Relaxed structures: Pmn21 Cu2ZnSiS4(110) on R-3m RbTbSe2(10-14)

2 cells of Cu2ZnSiS4(110) on 3 of RbTbSe2(10-14), with [1-10] along [20-2-1]; the film is strained by +3.7% and −4.2% in the plane and +0.8% along its normal. The learned potential PET-MAD placed the film on the substrate, for up to three pairs of terminations. DFT then relaxed up to 6 Å on each side of the interface, with the rest of the substrate held and the rest of the film rigid, and the same atoms of each slab alone.

The interface (32 Cu, 18 Rb, 64 S, 36 Se, 16 Si, 18 Tb and 16 Zn atoms), relaxed in r2SCAN+rVV10:
200
Lattice="0 9.2788 0 -12.6452 0 0 0 0 50.4" pbc="T T F"
Rb -10.532 8.933 6.747
Rb -6.317 8.933 6.747
Rb -2.102 8.933 6.747
Se -12.643 2.417 6.753
Se -8.428 2.417 6.753
Se -4.213 2.417 6.753
Tb -10.539 4.225 7.233
Tb -6.324 4.225 7.233
Tb -2.109 4.225 7.233
Se -8.43 6.226 7.199
Se -4.215 6.226 7.199
Se 0 6.226 7.199
Se -10.538 4.298 9.989
Se -6.323 4.298 9.989
Se -2.108 4.298 9.989
Rb -8.429 1.586 10.062
Rb -4.214 1.586 10.062
Rb 0.001 1.586 10.062
Tb -8.432 6.304 10.079
Tb -4.217 6.304 10.079
Tb -0.002 6.304 10.079
Se -10.539 8.229 10.29
Se -6.324 8.229 10.29
Se -2.109 8.229 10.29
Se -8.43 6.203 12.986
Se -4.215 6.203 12.986
Se 0 6.203 12.986
Rb -10.538 3.535 13.201
Rb -6.323 3.535 13.201
Rb -2.107 3.535 13.201
Tb -10.538 8.174 13.201
Tb -6.323 8.174 13.201
Tb -2.107 8.174 13.201
Se -8.43 0.866 13.416
Se -4.215 0.866 13.416
Se 0 0.866 13.416
Se -10.538 8.118 16.093
Se -6.323 8.118 16.093
Se -2.107 8.118 16.093
Tb -8.43 0.81 16.309
Tb -4.215 0.81 16.309
Tb 0 0.81 16.309
Rb -8.43 5.449 16.309
Rb -4.215 5.449 16.309
Rb 0 5.449 16.309
Se -10.538 2.78 16.524
Se -6.323 2.78 16.524
Se -2.107 2.78 16.524
Se -8.426 0.73 19.206
Se -4.211 0.729 19.233
Se -0.015 0.73 19.216
Rb -10.563 7.386 19.303
Tb -10.564 2.637 19.375
Tb -6.304 2.654 19.414
Se -8.429 4.643 19.441
Rb -6.326 7.392 19.431
Tb -2.107 2.666 19.459
Se -0.005 4.659 19.549
Rb -2.089 7.4 19.546
Se -4.217 4.69 19.645
Tb -8.532 4.672 22.147
Se -10.519 2.678 22.258
Se -6.389 2.717 22.308
Tb -12.495 4.665 22.336
Se -2.074 2.689 22.373
Tb -4.246 4.554 22.448
Se -10.467 6.673 22.429
Rb -8.465 0.112 22.748
Se -6.49 6.569 22.673
Se -2.063 6.417 22.812
Rb -12.568 0.12 23.36
Rb -4.258 0.194 23.364
Zn -7.22 5.973 24.996
Zn -1.461 5.801 25.13
S -11.739 5.342 25.179
S -4.97 5.328 25.213
S -8.431 7.812 25.684
Cu -10.549 7.132 25.837
S -2.047 7.95 25.752
Cu -4.111 7.189 26.079
S -11.379 2.099 26.253
S -5.107 2.121 26.306
S -8.543 4.248 26.318
Si -10.76 4.072 26.597
S -2.171 4.137 26.621
Cu -7.257 2.506 26.826
Si -4.338 4.007 26.768
Cu -0.824 2.392 26.902
S -11.723 8.209 27.485
S -5.438 8.235 27.528
Si -7.603 8.225 27.606
Si -1.229 8.258 27.682
Cu -10.608 0.885 28.027
S -8.327 0.914 28.023
Cu -4.282 0.913 28.047
S -2 0.922 28.108
Cu -7.476 4.742 28.379
S -11.401 4.692 28.593
S -5.159 4.702 28.64
Cu -1.048 4.728 28.572
S -8.288 6.825 29.06
S -1.958 6.824 29.079
Zn -10.661 6.86 29.083
Zn -4.339 6.855 29.099
S -11.441 1.428 30.079
S -5.139 1.427 30.09
Zn -7.488 1.469 30.125
Zn -1.13 1.486 30.176
Cu -10.556 3.518 30.378
Cu -4.254 3.515 30.386
S -8.284 3.632 30.408
S -1.98 3.627 30.432
Cu -7.434 7.455 31.104
Cu -1.111 7.455 31.104
S -11.465 7.453 31.224
S -5.142 7.453 31.224
Si -10.693 0.134 31.59
Si -4.37 0.134 31.59
S -8.54 0.112 31.665
S -2.218 0.112 31.665
S -11.698 4.152 32.299
S -5.375 4.152 32.299
Si -7.53 4.134 32.374
Si -1.207 4.134 32.374
S -8.3 6.093 32.742
S -1.977 6.093 32.742
Cu -10.597 6.093 32.855
Cu -4.275 6.093 32.855
S -11.472 0.691 33.514
S -5.149 0.691 33.514
Cu -7.434 0.796 33.569
Cu -1.111 0.796 33.569
Zn -10.687 2.852 33.931
S -8.312 2.872 33.904
Zn -4.364 2.852 33.931
S -1.99 2.872 33.904
S -11.475 6.639 34.897
S -5.152 6.639 34.897
Zn -7.53 6.665 34.877
Zn -1.207 6.665 34.877
Cu -10.602 8.716 35.232
Cu -4.28 8.716 35.232
S -8.311 8.826 35.291
S -1.989 8.826 35.291
Cu -7.434 3.424 35.945
Cu -1.111 3.424 35.945
S -11.465 3.421 36.064
S -5.142 3.421 36.064
Si -10.693 5.381 36.431
Si -4.37 5.381 36.431
S -8.54 5.359 36.505
S -2.218 5.359 36.505
S -11.698 0.12 37.14
S -5.375 0.12 37.14
Si -7.53 0.102 37.215
Si -1.207 0.102 37.215
S -8.3 2.062 37.583
S -1.977 2.062 37.583
Cu -10.597 2.061 37.696
Cu -4.275 2.061 37.696
S -11.472 5.938 38.355
S -5.149 5.938 38.355
Cu -7.434 6.044 38.41
Cu -1.111 6.044 38.41
Zn -10.649 8.081 38.703
S -8.307 8.101 38.721
Zn -4.326 8.081 38.703
S -1.984 8.101 38.721
S -11.44 2.706 39.722
Zn -7.497 2.675 39.713
S -5.117 2.706 39.722
Zn -1.174 2.675 39.713
S -8.288 4.821 40.18
S -1.965 4.821 40.18
Cu -10.596 4.797 40.26
Cu -4.274 4.797 40.26
Cu -7.5 8.552 40.791
Cu -1.177 8.552 40.791
S -11.527 8.687 40.765
S -5.204 8.687 40.765
Si -10.718 1.327 41.199
Si -4.395 1.327 41.199
S -8.561 1.277 41.256
S -2.238 1.277 41.256
Cu -10.299 7.219 41.893
Cu -3.976 7.219 41.893
Si -7.56 5.438 42.141
Si -1.238 5.438 42.141
S -11.692 5.492 42.203
S -5.369 5.492 42.203
S -8.225 7.368 42.575
S -1.903 7.368 42.575
Cu -7.257 2.339 42.744
Cu -0.935 2.339 42.744
Zn -10.408 3.815 43.027
Zn -4.086 3.815 43.027
S -11.462 1.804 43.139
S -5.139 1.804 43.139
S -8.257 4.115 43.677
S -1.935 4.115 43.677

The strained slab of Pmn21 Cu2ZnSiS4(110) alone (32 Cu, 64 S, 16 Si and 16 Zn atoms), relaxed in r2SCAN+rVV10:
128
Lattice="0 9.2788 0 -12.6452 0 0 0 0 32" pbc="T T F"
S -11.423 5.407 6.715
S -5.1 5.407 6.716
S -8.301 7.726 7.251
S -1.978 7.726 7.251
Zn -7.246 5.716 7.378
Zn -0.923 5.716 7.377
Cu -10.429 7.204 7.624
Cu -4.106 7.204 7.623
S -11.384 2.153 7.849
S -5.061 2.153 7.849
S -8.531 4.04 8.197
S -2.208 4.041 8.197
Si -10.729 4.09 8.262
Si -4.406 4.09 8.262
Cu -7.147 2.322 8.504
Cu -0.824 2.322 8.504
S -11.721 8.239 9.136
S -5.398 8.239 9.136
Si -7.561 8.2 9.197
Si -1.239 8.2 9.197
S -8.353 0.845 9.643
S -2.03 0.845 9.643
Cu -10.634 0.946 9.616
Cu -4.312 0.946 9.616
Cu -7.418 4.731 10.13
Cu -1.095 4.732 10.13
S -11.448 4.716 10.222
S -5.126 4.716 10.222
S -8.278 6.82 10.671
S -1.956 6.821 10.671
Zn -10.653 6.865 10.697
Zn -4.331 6.865 10.697
S -11.456 1.422 11.687
Zn -7.478 1.44 11.72
S -5.134 1.422 11.687
Zn -1.155 1.44 11.72
Cu -10.574 3.513 11.975
Cu -4.251 3.513 11.975
S -8.299 3.601 12.024
S -1.976 3.601 12.024
Cu -7.436 7.445 12.706
Cu -1.114 7.445 12.706
S -11.467 7.443 12.825
S -5.144 7.443 12.825
Si -10.695 0.124 13.191
Si -4.372 0.124 13.191
S -8.543 0.102 13.266
S -2.22 0.102 13.266
S -11.7 4.141 13.9
S -5.377 4.141 13.9
Si -7.532 4.124 13.975
Si -1.209 4.124 13.975
S -8.302 6.083 14.344
S -1.98 6.083 14.344
Cu -10.6 6.082 14.457
Cu -4.277 6.082 14.457
S -11.474 0.681 15.116
S -5.152 0.681 15.116
Cu -7.436 0.786 15.171
Cu -1.114 0.786 15.171
Zn -10.689 2.842 15.532
Zn -4.367 2.842 15.532
S -8.315 2.862 15.506
S -1.992 2.862 15.506
S -11.477 6.629 16.498
S -5.155 6.629 16.498
Zn -7.532 6.654 16.479
Zn -1.209 6.654 16.479
Cu -10.604 8.706 16.834
Cu -4.282 8.706 16.834
S -8.313 8.816 16.892
S -1.991 8.816 16.892
Cu -7.436 3.413 17.547
Cu -1.114 3.413 17.547
S -11.467 3.411 17.666
S -5.144 3.411 17.666
Si -10.695 5.371 18.032
Si -4.372 5.371 18.032
S -8.543 5.349 18.107
S -2.22 5.349 18.107
S -11.7 0.11 18.741
S -5.377 0.11 18.741
Si -7.532 0.092 18.816
Si -1.209 0.092 18.816
S -8.302 2.052 19.184
S -1.98 2.052 19.184
Cu -10.6 2.051 19.297
Cu -4.277 2.051 19.297
S -11.474 5.928 19.956
S -5.152 5.928 19.956
Cu -7.436 6.034 20.012
Cu -1.114 6.034 20.012
Zn -10.651 8.071 20.305
S -8.309 8.091 20.323
Zn -4.329 8.071 20.305
S -1.987 8.091 20.323
S -11.442 2.696 21.323
Zn -7.499 2.665 21.314
S -5.12 2.696 21.323
Zn -1.177 2.665 21.314
S -8.29 4.811 21.781
S -1.968 4.811 21.781
Cu -10.599 4.787 21.861
Cu -4.276 4.787 21.861
Cu -7.502 8.542 22.392
Cu -1.179 8.542 22.392
S -11.529 8.677 22.366
S -5.206 8.677 22.366
Si -10.72 1.317 22.8
Si -4.397 1.317 22.8
S -8.563 1.267 22.858
S -2.241 1.267 22.858
Cu -10.301 7.209 23.494
Cu -3.978 7.209 23.494
Si -7.562 5.428 23.742
Si -1.24 5.428 23.742
S -11.694 5.482 23.804
S -5.372 5.482 23.804
S -8.227 7.358 24.177
S -1.905 7.358 24.177
Cu -7.26 2.328 24.345
Cu -0.937 2.328 24.345
Zn -10.411 3.805 24.628
Zn -4.088 3.805 24.628
S -11.464 1.793 24.741
S -5.141 1.793 24.741
S -8.26 4.105 25.278
S -1.937 4.105 25.278
